Relaxed surfaces of GeWO4 (Cc)

Miller indices refer to the conventional cell with roughly a = 11.9 Å, b = 4.9 Å, c = 5.5 Å, beta = 104.2°. A slab's termination, or an adsorbate's site, needn't be the most stable one. Unless it was free, the lattice is the bulk crystal's, which may come from another functional.

A (100) slab (4 Ge, 16 O and 4 W atoms), relaxed in r2SCAN with the first 6 atoms held:
24
Lattice="4.9313 0 0 0 5.5234 0 0 0 26.2907" pbc="T T F"
O 2.956 0.888 11.815
O 1.975 3.65 11.815
Ge 1.584 1.306 13.145
Ge 3.347 4.068 13.145
O 2.899 2.425 14.12
O 2.033 5.187 14.12
Ge 3.803 2.556 7.749
O 4.359 0.901 8.434
O 0.373 3.407 8.471
O 2.703 2.388 9.499
O 2.305 5.029 9.526
W 3.64 0.533 10.099
W 1.196 3.339 10.132
O 4.79 4.771 10.646
O 0.225 1.97 10.718
O 0.035 0.976 15.318
O 4.781 3.784 15.278
W 1.028 5.04 15.799
W 3.556 2.23 15.952
O 2.543 0.839 16.421
O 2.239 3.505 16.502
O 4.554 2.467 17.484
O 0.557 5.016 17.595
Ge 1.087 3.346 18.275

A (11-2) slab (10 Ge, 40 O and 10 W atoms), relaxed in r2SCAN with the first 21 atoms held:
60
Lattice="6.446 0 0 -1.4267 10.1285 0 0 0 26.5987" pbc="T T F"
O 3.938 5.958 11.409
W -0.489 5.952 11.509
O 1.243 5.727 12
Ge 4.7 9.712 12.189
O 1.515 9.007 12.32
O 5.546 4.136 12.441
O 5.554 1.431 12.48
W 4.378 2.796 12.697
Ge 2.865 6.031 13.05
O 2.979 1.399 13.347
O 2.983 4.082 13.395
O -0.883 6.615 13.441
O -0.622 9.825 13.819
W 1.397 9.819 13.918
O 3.129 9.594 14.41
Ge 1.567 3.451 14.598
O 4.828 2.745 14.729
O 0.995 5.299 14.889
O 0.986 8.003 14.85
W -0.182 6.663 15.107
Ge 4.751 9.898 15.46
O 5.558 5.869 6.671
O 4.007 1.113 7.492
O 0.376 3.687 7.607
Ge 0.675 1.804 7.748
W 5.505 4.849 8.038
O 4.104 3.69 8.226
O 4.089 6.317 8.748
Ge 3.772 8.102 8.676
O 0.236 9.18 8.71
W 3.992 1.821 9.047
O 2.019 2.073 9.089
O 5.88 1.866 9.333
O -0.262 5.219 9.793
O 2.327 7.696 9.837
Ge 2.729 5.647 9.934
O 3.752 0.232 10.036
W 0.94 9.068 10.27
Ge 1.019 2.215 10.799
O -0.294 7.656 10.844
O 1.131 0.302 11.03
O 3.713 2.759 10.981
O 2.338 0.37 15.778
O 4.939 5.315 15.782
O 4.887 7.971 15.85
O 2.672 3.506 16.089
W 4.847 3.569 16.419
O 0.086 3.344 16.856
O 4.464 1.568 16.975
O 0.426 6.641 17.104
Ge 3.397 7.36 17.136
W 3.127 0.474 17.39
O 2.826 9.152 17.542
Ge 2.177 3.617 17.904
O 4.069 3.898 18.068
O 0.325 9.356 18.28
O 2.254 1.776 18.362
W -0.109 7.614 18.525
O 4.546 7.392 18.65
O 0.668 7.011 19.914

A (42-1) slab (24 Ge, 96 O and 24 W atoms), relaxed in r2SCAN with the first 54 atoms held:
144
Lattice="11.6947 0 0 -3.968 14.4292 0 0 0 25.9203" pbc="T T F"
O 11.4 0.423 11.093
O 4.671 2.288 11.099
O 9.416 7.637 11.093
O 2.687 9.503 11.099
O 2.403 0.442 11.289
Ge -1.069 4.524 11.321
O 0.419 7.657 11.289
Ge -3.053 11.738 11.321
W 1.206 1.765 11.623
O 4.136 4.898 11.605
W -0.778 8.979 11.623
O 2.152 12.113 11.605
Ge 1.694 6.238 11.722
Ge -0.29 13.453 11.722
O 7.612 5.668 11.838
O 5.628 12.883 11.838
O -0.424 2.84 12.147
O -2.408 10.055 12.147
O 9.075 0.975 12.424
O 2.366 2.92 12.391
O 7.091 8.19 12.424
O 0.382 10.135 12.391
W 4.393 3.367 12.531
W 2.409 10.581 12.531
O 6.12 3.616 12.957
O -0.609 5.482 12.963
O 4.136 10.831 12.957
O -2.593 12.696 12.963
Ge 7.33 0.502 13.186
O 8.818 3.636 13.154
Ge 5.346 7.717 13.186
O 6.834 10.85 13.154
O 0.84 0.877 13.47
W 7.621 4.958 13.488
O -1.144 8.092 13.47
W 5.637 12.173 13.488
Ge 10.093 2.217 13.587
Ge 8.109 9.432 13.587
O 4.316 1.647 13.702
O 2.332 8.862 13.702
O 5.991 6.034 14.011
O 4.007 13.248 14.011
O 3.795 4.169 14.288
O 8.781 6.114 14.256
O 1.811 11.383 14.288
O 6.797 13.328 14.256
W -0.887 6.56 14.396
W -2.871 13.775 14.396
O 7.79 1.461 14.828
O 0.841 6.81 14.821
O 5.806 8.675 14.828
O -1.143 14.024 14.821
O 3.538 6.829 15.018
O 1.554 14.044 15.018
O 9.703 2.553 6.813
O 7.719 9.768 6.813
O 0.836 3.03 7.479
O -1.148 10.245 7.479
O 11.49 0.578 7.821
O 9.506 7.792 7.821
O 1.008 5.769 7.915
O -0.976 12.984 7.915
W 10.787 2.28 8.083
Ge 6.763 5.119 8.067
O 5.051 6.178 8.129
W 8.803 9.495 8.083
Ge 4.779 12.333 8.067
O 3.067 13.393 8.129
O 5.789 1.822 8.749
O 3.805 9.037 8.749
W 1.227 4.317 8.787
W -0.757 11.532 8.787
O -0.816 3.894 9.006
Ge -1.745 6.467 8.985
O -2.8 11.109 9.006
Ge -3.729 13.681 8.985
O 3.066 4.395 9.101
O 1.082 11.609 9.101
Ge 4.146 1.283 9.164
Ge 2.162 8.498 9.164
O 7.997 6.124 9.267
O 6.013 13.339 9.267
O 9.637 1.536 9.53
O 7.653 8.75 9.53
O 5.872 4.366 9.606
O 3.888 11.581 9.606
W 4.443 5.742 9.766
W 2.459 12.956 9.766
O 1.139 2.401 9.954
O -0.845 9.616 9.954
O 2.941 6.805 10.12
O 0.957 14.019 10.12
Ge 6.553 2.585 10.198
Ge 4.569 9.8 10.198
O 5.689 6.928 10.538
O 3.705 14.143 10.538
O 0.777 4.994 10.587
O -1.207 12.208 10.587
W 9.591 0.134 10.796
W 7.607 7.349 10.796
Ge 2.101 3.588 15.144
Ge 0.117 10.802 15.144
O 7.348 4.236 15.296
O 5.364 11.45 15.296
W 4.306 0.946 15.385
O -0.911 4.68 15.402
Ge 4.803 5.444 15.448
W 2.322 8.161 15.385
O -2.895 11.894 15.402
Ge 2.819 12.659 15.448
O 2.719 1.955 15.931
O 0.735 9.17 15.931
O 0.536 0.1 16.029
O -1.448 7.315 16.029
O 5.484 2.118 16.07
O 3.5 9.333 16.07
W 7.438 2.146 16.529
W 5.454 9.361 16.529
O 9.338 2.577 16.626
O 7.354 9.792 16.626
O 2.684 4.495 16.783
O 0.7 11.71 16.783
W 10.548 3.916 16.977
W 8.564 11.131 16.977
Ge 7.418 5.218 17.064
Ge 5.434 12.433 17.064
O 4.048 0.076 17.224
O 0.22 2.671 17.187
O 2.064 7.291 17.224
O -1.764 9.886 17.187
Ge 1.313 1.138 17.361
Ge -0.671 8.353 17.361
O 7.377 0.755 17.504
O 5.393 7.969 17.504
O 7.069 3.518 17.722
O 5.085 10.732 17.722
O 9.286 4.891 17.799
O 7.302 12.106 17.799
W 1.873 5.629 17.925
W -0.111 12.844 17.925
O 0.139 5.124 18.014
O -1.845 12.339 18.014
O 2.602 5.538 19.458
O 0.618 12.752 19.458

A (011) slab (12 Ge, 48 O and 12 W atoms), relaxed in r2SCAN with the first 27 atoms held:
72
Lattice="7.4044 0 0 -2.1706 11.7121 0 0 0 25.4168" pbc="T T F"
O 5.527 3.131 10.791
O 3.999 5.425 11.048
Ge 1.312 10.301 10.998
O 0.087 8.866 11.513
O 1.486 6.538 11.591
O 6.145 0.658 11.733
W -0.498 7.157 11.683
W 3.182 7.153 11.707
O 2.742 1.722 11.884
O 5.195 7.548 12.066
O -0.769 5.228 12.224
Ge 4.925 4.228 12.295
O 2.8 8.683 12.605
Ge 0.755 4.141 12.812
O 1.271 10.977 12.861
O -0.47 2.706 13.327
O 0.929 0.377 13.405
W 2.625 0.993 13.521
W 6.349 0.997 13.497
O 3.417 6.21 13.547
O 0.015 7.274 13.698
O 4.638 1.387 13.879
O 3.908 10.78 14.038
Ge 2.198 9.779 14.109
O 2.243 2.523 14.419
Ge 5.432 9.693 14.626
O 0.714 4.817 14.675
Ge 1.213 6.505 5.563
O -0.185 7.153 6.533
O 2.58 6.995 6.599
O 3.328 9.663 7.603
Ge -1.725 11.58 7.702
O 4.96 7.474 7.791
W 3.22 8.033 8.061
O 6.119 2.189 8.244
W -0.543 7.899 8.214
O 1.865 0.901 8.336
O -0.924 9.617 8.294
O 1.252 8.048 8.498
Ge 4.374 4.462 9.446
O 4.729 11.592 9.378
O 2.911 3.287 9.585
O 4.203 0.956 9.759
W 5.9 1.553 9.833
O -0.764 6.892 9.751
O 3.398 7.877 9.905
W 2.216 1.646 9.995
O 0.535 2.094 10.316
O -0.296 11.398 10.632
Ge 5.422 10.675 10.984
O 4.229 8.374 14.926
O 0.685 11.636 15.203
O 5.599 6.004 15.308
O 6.739 1.241 15.467
W -0.078 6.561 15.509
W 3.678 6.726 15.626
O 1.918 7.094 15.577
O 3.221 4.687 16.116
Ge 1.301 3.948 16.246
O -0.45 8.174 16.333
Ge 4.566 3.55 16.644
O 5.293 10.252 16.849
O 2.759 11.438 16.822
W 6.656 0.236 17.01
W 2.961 0.332 16.955
O 0.387 5.565 16.961
O 1.28 0.858 17.109
O 3.647 2.043 17.275
O 4.072 7.067 17.259
Ge -0.891 9.116 17.928
O 0.541 10.507 17.879
O 6.537 1.047 18.507

A (311) slab (10 Ge, 40 O and 10 W atoms), relaxed in r2SCAN with the first 22 atoms held:
60
Lattice="7.4044 0 0 -3.5633 8.6852 0 0 0 27.786" pbc="T T F"
O 4.359 5.432 11.946
O -0.121 1.668 12.269
O 2.581 3.461 12.262
O -0.749 6.806 12.341
Ge -2.758 8.639 12.491
Ge 0.476 8.247 12.839
O -0.821 4.196 13.046
O 2.516 0.777 13.062
O 1.964 5.979 13.078
O 4.77 2.195 13.389
W 2.786 2.62 13.85
W -0.938 2.602 13.866
O 1.074 2.685 14.392
O 6.702 0.714 14.708
O 0.435 7.606 14.715
O 3.371 4.059 14.787
Ge 1.362 5.891 14.937
Ge 4.596 5.5 15.285
O 3.299 1.449 15.493
O -1.32 3.232 15.524
O 3.072 6.715 15.508
O -2.078 8.133 15.836
O 5.366 0.218 7.26
O -1.206 6.989 7.491
O 1.374 0.883 8.01
Ge -0.354 5.449 7.989
Ge 3.165 5.508 8.019
O 1.408 6.272 8.264
O 3.695 7.288 8.585
W -1.905 8.117 8.84
W 1.788 8.225 8.813
O 0.026 8.377 9.301
O 6.019 0.899 9.83
O 3.18 4.563 9.813
O -1.354 5.979 9.77
Ge 3.929 2.841 10.292
Ge -0.154 2.233 10.36
O -2.297 8.614 10.591
O 5.655 3.45 10.677
O 2.216 7.018 10.671
O 0.636 4.83 10.992
W 2.291 5.432 11.407
W -1.32 5.341 11.473
W -0.411 8.54 16.345
W 3.3 8.552 16.283
O 5.191 0.08 16.826
O 4.559 4.712 17.144
O 0.006 6.791 17.083
O 0.167 1.249 17.275
Ge 5.719 2.976 17.469
O 2.039 5.494 17.916
O 2.641 0.421 18.008
O 3.811 7.616 18.133
O -0.27 3.937 18.238
W 3.711 5.715 18.489
W -0.012 5.719 18.625
Ge 0.98 0.547 18.913
O -1.696 6.173 19.037
O 3.641 4.961 20.007
O 0.767 6.136 20.087

A (111) slab (8 Ge, 32 O and 8 W atoms), relaxed in r2SCAN with the first 20 atoms held:
48
Lattice="6.446 0 0 -0.6396 7.3768 0 0 0 27.5276" pbc="T T F"
Ge 1.091 2.583 11.78
O 3.2 6.218 11.758
W 4.234 0.868 12.021
O 2.215 0.964 11.995
W 3.902 4.576 12.043
O 5.966 0.43 12.34
Ge 0.503 6.718 12.252
O 4.352 2.595 12.498
O 5.079 5.062 13.336
O 2.503 4.219 13.541
O 3.824 0.317 13.986
O 0.621 6.769 14.23
O 1.954 1.975 15.066
Ge 5.651 5.716 15.089
W 2.348 4.001 15.33
O 0.329 4.097 15.303
W 2.656 0.333 15.351
Ge 5.702 2.474 15.56
O 4.08 3.563 15.648
O 2.466 5.729 15.806
O 0.635 1.71 7.236
O 4.579 0.629 7.583
O 3.918 5.45 8.265
W 5.924 1.542 8.479
O 5.169 3.202 8.483
O 0.845 4.667 8.546
Ge 2.767 6.991 8.54
Ge 2.171 3.2 8.966
W 5.595 5.155 8.989
O -0.554 6.935 9.068
O 0.754 2.109 9.873
O 4.379 0.946 10.192
O 5.292 4.683 10.711
O 2.571 3.674 10.848
O 3.762 0.724 16.635
O 0.489 7.235 16.681
O 2.013 3.694 17.315
O 5.914 2.464 17.44
O -0.031 5.096 18.492
W 0.521 7.188 18.483
Ge 3.189 4.903 18.748
O 1.596 1.483 18.825
W 0.651 3.46 18.771
Ge 4.753 1.554 18.87
O 2.096 6.441 19.058
O 5.248 7.368 19.094
O 5.943 2.706 19.943
O 2.019 3.945 19.883

A (11-1) slab (12 Ge, 48 O and 12 W atoms), relaxed in r2SCAN with the first 28 atoms held:
72
Lattice="7.4044 0 0 1.9496 11.6811 0 0 0 25.6525" pbc="T T F"
Ge 1.144 5.193 11.007
Ge 5.821 11.033 11.007
O 6.055 1.861 11.395
O 3.327 7.702 11.395
Ge 5.315 5.114 11.526
Ge 2.587 10.955 11.526
O 2.653 2.92 11.582
O 7.33 8.76 11.582
O 1.863 0.478 12.461
O 6.54 6.319 12.461
O 5.355 3.893 13.087
O 2.628 9.734 13.087
W 2.448 2.05 13.154
W 6.172 2.046 13.178
W 3.444 7.886 13.178
W 7.125 7.89 13.154
O 0.464 2.667 13.258
O 5.141 8.508 13.258
O 4.159 1.56 13.396
O 1.432 7.4 13.396
O 6.554 0.313 13.556
O 3.827 6.154 13.556
O 2.718 3.716 14.267
O 7.395 9.556 14.267
Ge 4.429 4.644 14.645
Ge 9.106 10.485 14.645
O 1.935 1.313 15.032
O 6.612 7.154 15.032
O 2.778 2.56 7.679
O 7.516 8.361 7.726
O 6.756 3.558 7.968
Ge 1.707 5.939 8.086
O 4.045 9.433 8.078
Ge 6.327 11.635 8.118
O 3.168 6.885 8.75
O 6.026 0.956 8.8
Ge 0.341 0.134 8.976
W 2.75 2.645 9.38
W 6.401 2.797 9.446
O 2.001 4.406 9.43
W 7.517 8.458 9.436
O 6.709 10.305 9.423
W 3.845 8.44 9.464
O 3.329 0.785 9.568
O 0.847 1.925 9.598
O 4.569 3.193 9.57
O 8.034 6.593 9.638
O 5.583 7.92 9.735
O 1.832 9.057 9.679
O 6.878 4.236 10.604
O 4.116 10.128 10.68
O 5.908 2.446 15.147
O 3.271 8.323 15.187
Ge 1.306 4.605 15.455
Ge 5.926 10.311 15.877
O 2.6 5.539 16.345
W 2.845 7.385 16.72
O 8.465 7.649 16.742
O 7.026 11.644 16.67
O 7.446 1.112 16.844
W 2.085 1.681 16.803
W 5.765 1.673 16.765
O 3.79 2.291 16.79
W 6.51 7.172 16.795
O 4.784 6.713 16.878
O 1.273 3.358 17.23
O 6.286 8.952 17.167
O 7.093 5.648 17.688
O 2.293 0.333 17.838
O 5.984 2.95 18.054
O 3.186 8.138 18.215
Ge 7.453 4.053 18.671

A (310) slab (16 Ge, 64 O and 16 W atoms), relaxed in r2SCAN with the first 32 atoms held:
96
Lattice="9.4967 0 0 1.6924 10.9163 0 0 0 26.8965" pbc="T T F"
Ge 1.129 1.298 11.507
O 3.421 5.399 11.466
Ge 1.975 6.756 11.507
O 4.267 10.858 11.466
O 2.323 2.775 12
O 3.169 8.233 12
W 4.369 0.034 12.394
W 5.215 5.492 12.394
O 7.109 2.266 12.649
O 7.955 7.724 12.649
O 6.768 5.114 13.253
O 7.614 10.572 13.253
O 4.352 3.912 13.44
O 5.198 9.371 13.44
Ge 8.581 4.41 13.457
Ge 9.427 9.868 13.457
O 3.736 1.213 13.592
O 4.582 6.671 13.592
W 2.846 3.064 13.931
W 3.693 8.523 13.931
O 1.788 4.518 14.127
O 2.634 9.976 14.127
O 1.215 1.812 14.246
O 2.061 7.27 14.246
O 8.23 0.537 14.501
Ge 6.785 1.893 14.542
O 9.076 5.995 14.501
Ge 7.631 7.352 14.542
O 7.979 3.37 15.034
O 8.825 8.829 15.034
W 0.528 0.629 15.428
W 1.374 6.087 15.428
O 1.701 1.681 6.705
O 2.484 7.751 6.814
Ge 7.87 8.88 7.515
O 2.93 5.206 7.763
O 8.855 0.481 7.942
O 9.3 3.437 7.947
O 9.663 6.056 7.941
W 0.606 1.837 7.999
W 1.985 6.627 8.003
O 9.641 8.823 8.184
O 7.216 5.101 8.623
O 7.905 10.501 8.606
Ge 4.887 0.901 8.84
Ge 5.851 6.288 8.777
O 7.085 7.791 8.995
O 6.106 2.242 9.106
W 8.965 4.962 9.315
W 9.869 10.265 9.364
O 1.485 1.673 9.552
O 2.379 7.256 9.686
O 1.135 4.608 10.069
O 1.986 9.962 10.08
O 8.235 3.463 10.435
Ge 2.92 3.835 10.384
Ge 3.79 9.226 10.411
O 7.714 0.747 10.467
O 8.617 6.276 10.506
O 9.001 9.019 10.632
W 6.745 2.515 10.849
W 7.551 7.989 10.931
O 5.056 1.131 11.107
O 5.619 3.926 11.136
O 5.946 6.599 11.068
O 6.377 9.349 11.125
O 3.251 2.83 15.673
O 4.099 8.275 15.671
O 2.065 0.203 16.273
O 2.898 5.688 16.285
Ge 5.521 10.373 16.419
O 10.047 4.511 16.491
Ge 4.779 5.003 16.495
O 10.83 9.997 16.504
O 9.393 1.816 16.604
O 10.271 7.268 16.662
W 8.492 3.739 16.914
O 7.486 5.157 17.121
O 6.836 2.489 17.17
W 9.527 8.976 17.198
O 7.876 7.851 17.58
O 8.36 10.546 17.584
Ge 2.951 2.816 17.659
Ge 3.798 8.189 17.682
O 4.263 1.192 17.828
O 5.179 6.586 17.819
O 4.348 3.931 17.887
O 5.128 9.373 17.85
W 6.046 1.237 18.146
O 8.778 3.378 18.724
W 6.789 6.878 18.664
O 10.075 8.832 18.8
O 7.409 5.48 19.7
O 6.415 1.606 19.785
O 6.394 7.957 19.907
Ge 8.038 3.865 20.308

A (010) slab (10 Ge, 40 O and 10 W atoms), relaxed in r2SCAN with the first 22 atoms held:
60
Lattice="5.5234 0 0 -2.9098 11.5507 0 0 0 26.8752" pbc="T T F"
Ge 1.306 5.777 11.323
O 3.65 4.447 11.714
O -0.336 6.752 11.772
O 2.24 2.164 12.108
O 0.99 9.014 12.081
O -0.522 2.164 12.301
O -1.771 9.014 12.328
O 2.425 6.752 12.638
O 0.888 4.447 12.695
Ge -1.456 5.777 13.086
W 0.752 2.79 13.421
W 2.059 8.565 13.454
Ge 2.761 0.002 13.789
O 1.119 0.977 14.237
O 2.195 10.223 14.18
O 2.445 3.238 14.547
O 0.785 7.939 14.574
O -0.316 3.238 14.794
O -1.977 7.939 14.767
O 3.88 0.977 15.104
O -0.567 10.223 15.161
Ge -0.001 0.002 15.552
O 2.203 8.733 7.147
O 1.374 3.6 7.321
O 4.622 2.005 7.487
Ge 2.95 4.435 7.865
O 2.176 6.2 8.202
W 0.406 2.529 8.466
W 2.118 7.945 8.653
Ge 0.52 11.209 8.821
O 1.074 1.002 9.175
O 2.034 10.256 9.41
O 0.506 7.99 9.476
O 2.497 3.366 9.571
O -0.355 3.436 9.832
O -1.991 7.98 9.852
O 3.963 1.045 10.181
O -0.567 10.273 10.298
Ge -2.69 11.449 10.601
W 3.517 2.774 10.96
W -0.635 8.616 11.001
W 3.581 2.841 15.875
W -0.7 8.55 15.915
Ge 1.527 5.674 16.275
O 3.649 4.497 16.577
O -0.254 6.82 16.694
O 2.226 2.204 17.023
O 0.952 9.211 17.043
O -1.72 9.141 17.305
O 4.722 2.215 17.399
O 0.727 4.481 17.465
O 2.381 6.777 17.7
Ge -0.786 5.434 18.054
W 0.811 2.17 18.222
W 1.713 8.305 18.409
O 0.869 0.424 18.673
Ge -1.266 10.21 19.01
O 0.406 7.78 19.388
O 2.681 9.375 19.554
O 0.896 2.958 19.728

A (112) slab (10 Ge, 40 O and 10 W atoms), relaxed in r2SCAN with the first 24 atoms held:
60
Lattice="6.446 0 0 -2.5259 11.0182 0 0 0 25.9842" pbc="T T F"
W 3.902 7.602 10.882
Ge 1.091 5.621 11.23
O 5.71 0.14 11.8
O 2.215 4.141 11.921
O 4.352 5.849 11.911
W 4.234 4.057 11.975
O -1.367 8.453 11.97
O 3.84 2.046 12.331
O 0.621 10.35 12.31
O -0.48 3.736 12.41
O 2.503 7.711 12.418
Ge 1.143 2.671 12.653
W 4.542 0.565 13.097
Ge -0.795 9.603 13.445
O 3.824 4.122 14.015
O 0.329 8.123 14.136
O 2.466 9.831 14.126
O 5.718 1.417 14.184
W 2.348 8.039 14.19
O 1.26 3.313 14.525
O 1.954 6.027 14.546
O 3.143 0.674 14.633
O 4.08 7.718 14.625
Ge -0.744 6.652 14.868
O -1.381 7.632 6.686
O 0.687 2.958 7.227
O 5.253 4.952 7.523
O 1.122 6.773 7.68
O 4.516 2.386 7.908
W -0.663 6.641 7.852
O 3.698 10.78 8.081
W -0.446 3.283 8.444
Ge 2.245 5.376 8.446
Ge 3.237 2.004 9.269
O 0.658 4.703 9.406
O -1.295 7.139 9.521
O -0.008 1.975 9.721
W 6.21 0.084 9.75
O 4.147 0.392 9.765
O 2.537 6.376 10.078
O 3.279 9.075 10.087
O 4.334 3.631 10.173
O -1.033 10.821 10.197
Ge 0.578 9.875 10.447
W 2.642 4.591 15.395
Ge 0.072 3.068 15.988
O 3.4 2.853 16.204
O 1.977 7.913 16.215
W 2.92 1.157 16.366
O 3.882 5.545 16.429
O -0.67 7.43 16.629
O 1.197 1.47 16.719
O 1.358 4.355 16.707
O 0.011 10.172 16.961
W 0.872 8.678 17.479
O 4.215 0.966 17.697
Ge 4.384 6.809 17.672
O 2.368 9.524 18.248
Ge 5.552 0.143 18.587
O 0.314 7.95 18.94

A (310) slab (8 Ge, 32 O and 8 W atoms), relaxed in r2SCAN with the first 22 atoms held:
48
Lattice="5.5234 0 0 -1.4549 9.3846 0 0 0 28.4713" pbc="T T F"
O 0.888 0.407 11.658
O 0.99 7.588 11.845
Ge 1.306 2.307 11.862
O 3.752 7.393 11.997
W 2.059 6.23 12.336
O 0.785 4.962 12.532
O 3.547 4.81 12.651
Ge 4.068 0.917 12.947
O -0.336 2.553 12.906
O 2.425 1.87 13.44
W 4.821 4.312 13.834
O 2.195 6.678 14.089
O -0.567 5.904 14.693
O 0.99 3.701 14.88
Ge -0.149 7.804 14.897
O 3.752 3.506 15.032
W 2.059 2.343 15.371
O 0.785 1.075 15.567
O 3.547 0.923 15.686
O 3.732 8.051 15.941
Ge 2.613 6.415 15.982
O 0.97 7.368 16.474
O 4.23 1.309 8.122
Ge 1.209 6.488 8.896
O 1.777 1.616 9.172
W 3.234 0.716 9.378
O 0.861 8.322 9.401
O 3.545 8.593 9.609
O -0.413 6.257 9.938
Ge 4.015 4.769 10.157
O 2.416 5.769 10.382
W -0.745 8.227 10.785
O 3.718 1.261 11.067
W 4.813 0.379 16.875
O 2.311 2.779 17.138
O 4.962 2.031 17.741
O -0.564 9.193 17.921
Ge 0.523 4.17 18.015
O 2.173 9.146 18.055
W 0.552 7.914 18.59
O 2.114 6.709 18.722
O -0.716 6.53 18.795
Ge 3.372 2.376 18.865
O 4.417 4.013 19.171
O 1.873 4.216 19.36
W 3.262 5.535 19.538
O 0.661 8.447 20.196
O 3.317 5.878 21.186

A (20-1) slab (6 Ge, 24 O and 6 W atoms), relaxed in r2SCAN with the first 14 atoms held:
36
Lattice="4.9313 0 0 2.4657 7.0645 0 0 0 28.2156" pbc="T T F"
O 2.033 2.441 11.815
O 1.975 5.21 11.885
O 4.835 0.825 12.048
W 6.18 6.643 12.729
Ge 1.584 2.292 13.719
O 5.055 5.302 13.855
O 2.899 0.85 14.072
O 2.956 3.62 14.143
O 2.562 6.299 14.305
W 3.682 5.053 14.986
Ge 3.347 0.701 15.977
O 4.808 3.711 16.112
O 4.498 6.324 16.33
O 1.975 2.029 16.401
O 3.613 2.21 6.989
O 5.098 4.345 7.75
W 4.012 3.133 8.361
O 2.636 4.144 9.104
Ge 6.461 5.596 9.279
O 2.723 1.442 9.409
O 3.069 6.773 9.537
O 5.144 2.399 9.701
W 1.354 1.093 10.414
O 4.796 6.863 11.56
Ge 3.313 3.834 11.861
O 2.438 4.63 16.499
W 6.109 3.403 17.279
O 5.129 2.117 18.259
Ge 4.238 6.338 18.28
O 3.089 0.607 18.352
O 5.506 4.856 18.505
O 2.364 3.211 19.142
W 3.685 1.979 19.568
Ge 6.1 4.421 20.34
O 4.783 3.171 20.533
O 3.309 1.018 20.929

A (40-1) slab (8 Ge, 32 O and 8 W atoms), relaxed in r2SCAN with the first 19 atoms held:
48
Lattice="4.9313 0 0 2.4657 11.1963 0 0 0 25.4082" pbc="T T F"
O 2.033 5.002 10.658
O 2.589 0.333 10.829
Ge 3.347 6.464 10.915
O 5.028 1.063 11.644
O 1.975 7.508 11.839
W 3.682 10.845 11.764
O 2.899 2.636 12.082
Ge 1.584 4.098 12.34
O 4.808 9.164 12.254
O 2.369 9.894 13.068
W 6.18 8.479 13.189
O 2.956 5.142 13.264
O 2.033 0.271 13.507
O 5.055 6.798 13.678
Ge 3.347 1.732 13.765
O 2.562 7.528 14.493
W 3.682 6.113 14.614
O 1.975 2.776 14.688
O 5.365 9.101 14.931
O 3.886 7.063 6.285
O 5.386 3.303 7.534
Ge 0.64 0.329 7.627
O 2.589 4.918 7.739
O 2.545 9.871 7.738
W 3.649 6.357 7.815
O 5.187 5.816 8.603
W 1.167 4.029 8.904
O 4.458 0.977 9.028
O 2.856 7.458 9.04
Ge 6.613 9.173 9.193
O 2.347 2.644 9.35
O 4.809 3.44 10.158
W 3.708 1.898 10.411
O 2.978 9.861 10.408
O 4.977 4.5 14.951
Ge 4.034 10.41 15.388
O 2.89 0.353 16.141
W 1.207 3.737 16.071
O 2.586 5.068 16.069
O 4.403 6.731 16.347
O 5.192 2.044 16.529
Ge 5.369 8.391 16.804
O 3.899 9.443 16.938
W 3.639 1.496 17.312
O 2.549 2.905 17.516
O 5.208 4.461 17.542
Ge 3.739 5.569 17.773
O 3.938 0.763 18.817

A (40-1) slab (8 Ge, 32 O and 8 W atoms), relaxed in r2SCAN with the first 19 atoms held:
48
Lattice="4.9313 0 0 2.4657 11.1963 0 0 0 25.4082" pbc="T T F"
O 2.033 5.002 10.658
O 2.589 0.333 10.829
Ge 3.347 6.464 10.915
O 5.028 1.063 11.644
O 1.975 7.508 11.839
W 3.682 10.845 11.764
O 2.899 2.636 12.082
Ge 1.584 4.098 12.34
O 4.808 9.164 12.254
O 2.369 9.894 13.068
W 6.18 8.479 13.189
O 2.956 5.142 13.264
O 2.033 0.271 13.507
O 5.055 6.798 13.678
Ge 3.347 1.732 13.765
O 2.562 7.528 14.493
W 3.682 6.113 14.614
O 1.975 2.776 14.688
O 5.365 9.101 14.931
O 3.89 7.072 6.286
O 5.387 3.3 7.531
Ge 0.639 0.331 7.622
O 2.583 4.928 7.732
O 2.557 9.868 7.744
W 3.646 6.364 7.814
O 5.175 5.813 8.608
W 1.172 4.028 8.898
O 4.454 0.973 9.023
O 2.854 7.46 9.049
Ge 6.614 9.171 9.19
O 2.354 2.645 9.346
O 4.817 3.435 10.157
W 3.713 1.902 10.406
O 2.973 9.859 10.418
O 4.979 4.503 14.953
Ge 4.054 10.428 15.333
O 2.886 0.356 16.129
W 1.208 3.738 16.071
O 2.588 5.065 16.072
O 4.397 6.737 16.352
O 5.19 2.042 16.529
Ge 5.317 8.417 16.818
O 3.834 9.47 16.878
W 3.636 1.492 17.308
O 2.548 2.9 17.518
O 5.206 4.459 17.542
Ge 3.739 5.569 17.775
O 3.929 0.751 18.811
